Relaxed structures: Fddd TiSi2(001) on P63/mmc Ru(0001)

1 cell of TiSi2(001) on 3 of Ru(0001), with [1-10] along [1-100]; the film is strained by −1.6% and −2.1% in the plane and +1.1% along its normal. The learned potential PET-MAD placed the film on the substrate, for up to three pairs of terminations. DFT then relaxed up to 6 Å on each side of the interface, with the rest of the substrate held and the rest of the film rigid, and the same atoms of each slab alone.

The interface (18 Ru, 12 Si and 6 Ti atoms), relaxed in r2SCAN+rVV10:
36
Lattice="0 4.6751 0 -4.0487 -2.3375 0 0 0 38.4" pbc="T T F"
Ru -4.048 -0.78 7.535
Ru -2.698 1.557 7.535
Ru -1.349 3.895 7.535
Ru -2.699 -1.558 9.587
Ru -1.349 0.78 9.587
Ru 0 3.117 9.587
Ru -2.7 1.557 11.739
Ru -0.001 1.557 11.739
Ru -1.35 3.895 11.739
Ru -2.704 -1.556 13.876
Ru -1.355 0.78 13.872
Ru -0.002 3.121 13.874
Ru -1.349 -0.771 15.981
Ru -2.698 1.571 16.014
Ru -0.004 1.567 15.983
Ru -4.033 0.791 18.082
Ru -1.362 0.785 18.128
Ru -2.698 3.111 18.153
Si -0.054 1.533 20.087
Si -1.353 3.83 20.096
Ti -2.716 1.498 20.265
Si -2.114 0.238 22.348
Ti -0.756 2.63 22.306
Si -3.447 2.678 22.359
Si -3.434 0.331 24.475
Ti -0.754 0.286 24.489
Si -2.122 2.582 24.481
Ti -2.776 -0.879 26.617
Si -1.411 1.497 26.616
Si -0.091 3.757 26.615
Ti -2.776 1.46 28.75
Si -1.397 3.819 28.75
Si -0.104 1.439 28.751
Si -3.475 -1.981 30.861
Si -2.074 0.226 30.857
Ti -0.752 2.627 30.927

The strained slab of Fddd TiSi2(001) alone (12 Si and 6 Ti atoms), relaxed in r2SCAN+rVV10:
18
Lattice="0 4.6751 0 -4.0487 -2.3375 0 0 0 24" pbc="T T F"
Si -1.446 -0.798 6.644
Si -0.09 1.441 6.645
Ti -2.792 1.49 6.605
Si -3.442 -1.973 8.787
Si -2.144 0.28 8.787
Ti -0.768 2.66 8.778
Ti -0.768 0.322 10.927
Si -3.449 0.363 10.929
Si -2.136 2.619 10.929
Ti -2.793 -0.846 13.059
Si -1.428 1.53 13.058
Si -0.108 3.79 13.057
Ti -2.793 1.492 15.191
Si -0.121 1.472 15.193
Si -1.413 3.852 15.191
Si -3.492 -1.948 17.303
Si -2.09 0.259 17.299
Ti -0.768 2.66 17.369
